Relaxed crystal structures

K2AsF5 (Cmcm), relaxed in r2SCAN:
{"group": "Cmcm", "cell": {"a": 5.986, "b": 13.032, "c": 6.421}, "sites": [["K", "4c", 0, 0.0466, 0.25], ["K", "4c", 0, 0.7403, 0.25], ["As", "4c", 0, 0.403, 0.25], ["F", "4c", 0, 0.2662, 0.25], ["F", "16h", 0.2343, 0.383, 0.0388]]}

K2SbF5 (Cmcm), relaxed in r2SCAN:
{"group": "Cmcm", "cell": {"a": 6.223, "b": 13.277, "c": 6.551}, "sites": [["K", "4c", 0, 0.0611, 0.25], ["K", "4c", 0, 0.7441, 0.25], ["Sb", "4c", 0, 0.4109, 0.25], ["F", "4c", 0, 0.2635, 0.25], ["F", "16h", 0.2381, 0.3809, 0.0337]]}

Cs2SbF5 (Cmcm), relaxed in r2SCAN:
{"group": "Cmcm", "cell": {"a": 6.644, "b": 14.332, "c": 7.165}, "sites": [["Cs", "4c", 0, 0.0587, 0.25], ["Cs", "4c", 0, 0.7402, 0.25], ["Sb", "4c", 0, 0.411, 0.25], ["F", "4c", 0, 0.2737, 0.25], ["F", "16h", 0.223, 0.3847, 0.0509]]}

CsBe2F5 (P4132), relaxed in r2SCAN:
{"group": "P4_132", "cell": {"a": 7.897}, "sites": [["Cs", "4b", 0.875, 0.875, 0.875], ["Be", "8c", 0.1449, 0.1449, 0.1449], ["F", "8c", 0.2532, 0.2532, 0.2532], ["F", "12d", 0.125, 0.9574, 0.2074]]}

Ac2BrF5 (P-3m1), relaxed in r2SCAN:
{"group": "P-3m1", "cell": {"a": 4.315, "c": 18.711}, "sites": [["Ac", "2d", "1/3", "2/3", 0.1012], ["Ac", "2d", "1/3", "2/3", 0.6993], ["Br", "2d", "1/3", "2/3", 0.4102], ["F", "2c", 0, 0, 0.1003], ["F", "2c", 0, 0, 0.2887], ["F", "2d", "1/3", "2/3", 0.9674], ["F", "2d", "1/3", "2/3", 0.2369], ["F", "2d", "1/3", "2/3", 0.8319]]}

Ac2IF5 (P-3m1), relaxed in r2SCAN:
{"group": "P-3m1", "cell": {"a": 4.331, "c": 19.681}, "sites": [["Ac", "2d", "1/3", "2/3", 0.0961], ["Ac", "2d", "1/3", "2/3", 0.7149], ["I", "2d", "1/3", "2/3", 0.4043], ["F", "2c", 0, 0, 0.0951], ["F", "2c", 0, 0, 0.2732], ["F", "2d", "1/3", "2/3", 0.9694], ["F", "2d", "1/3", "2/3", 0.2257], ["F", "2d", "1/3", "2/3", 0.8411]]}

Y2BrF5 (P21/c), relaxed in r2SCAN:
{"group": "P2_1/c", "cell": {"a": 17.641, "b": 4.21, "c": 6.556, "beta": 89.83}, "sites": [["Y", "4e", 0.0975, 0.0664, 0.3679], ["Y", "4e", 0.2907, 0.9578, 0.6402], ["Br", "4e", 0.4021, 0.5213, 0.8177], ["F", "4e", 0.0244, 0.3889, 0.1632], ["F", "4e", 0.0983, 0.5762, 0.5187], ["F", "4e", 0.1669, 0.407, 0.1673], ["F", "4e", 0.2228, 0.5854, 0.8353], ["F", "4e", 0.2831, 0.4473, 0.4829]]}

Ac2BrF5 (P-3), relaxed in r2SCAN:
{"group": "P-3", "cell": {"a": 7.469, "c": 18.711}, "sites": [["Ac", "6g", 0.0012, 0.3346, 0.1996], ["Ac", "6g", 0.0049, 0.6635, 0.3981], ["Br", "6g", 0.01, 0.3344, 0.91], ["F", "2c", 0, 0, 0.2157], ["F", "2c", 0, 0, 0.4092], ["F", "2d", "1/3", "2/3", 0.199], ["F", "2d", "1/3", "2/3", 0.3679], ["F", "2d", "1/3", "2/3", 0.5861], ["F", "2d", "1/3", "2/3", 0.7828], ["F", "6g", 0.0174, 0.6693, 0.2627], ["F", "6g", 0.0274, 0.6871, 0.6665], ["F", "6g", 0.0659, 0.3812, 0.4689]]}

KSn2F5 (P3), relaxed in r2SCAN:
{"group": "P3", "cell": {"a": 7.215, "c": 9.847}, "sites": [["K", "1a", 0, 0, 1.0323], ["K", "1b", "1/3", "2/3", -0.01], ["K", "1c", "2/3", "1/3", 0.0157], ["Sn", "3d", 0.3389, -0.0042, 0.3265], ["Sn", "3d", 0.6766, -0.0056, 0.6727], ["F", "3d", 0.3528, -0.006, 0.121], ["F", "3d", 0.6996, 0.038, 0.875], ["F", "3d", 0.2277, 0.2246, 0.2803], ["F", "3d", 0.5635, 0.6738, 0.7215], ["F", "1b", "1/3", "2/3", 0.2777], ["F", "1c", "2/3", "1/3", 0.2851], ["F", "1a", 0, 0, 0.7052]]}

Y2BrF5 (P-3), relaxed in r2SCAN:
{"group": "P-3", "cell": {"a": 6.806, "c": 17.689}, "sites": [["Y", "6g", 0.0037, 0.3368, 0.21], ["Y", "6g", 0.0098, 0.6648, 0.4014], ["Br", "6g", 0.0188, 0.333, 0.9011], ["F", "2c", 0, 0, 0.2264], ["F", "2c", 0, 0, 0.419], ["F", "2d", "1/3", "2/3", 0.199], ["F", "2d", "1/3", "2/3", 0.3682], ["F", "2d", "1/3", "2/3", 0.5904], ["F", "2d", "1/3", "2/3", 0.7744], ["F", "6g", 0.0281, 0.6633, 0.272], ["F", "6g", 0.0302, 0.7039, 0.6613], ["F", "6g", 0.0938, 0.4005, 0.4737]]}
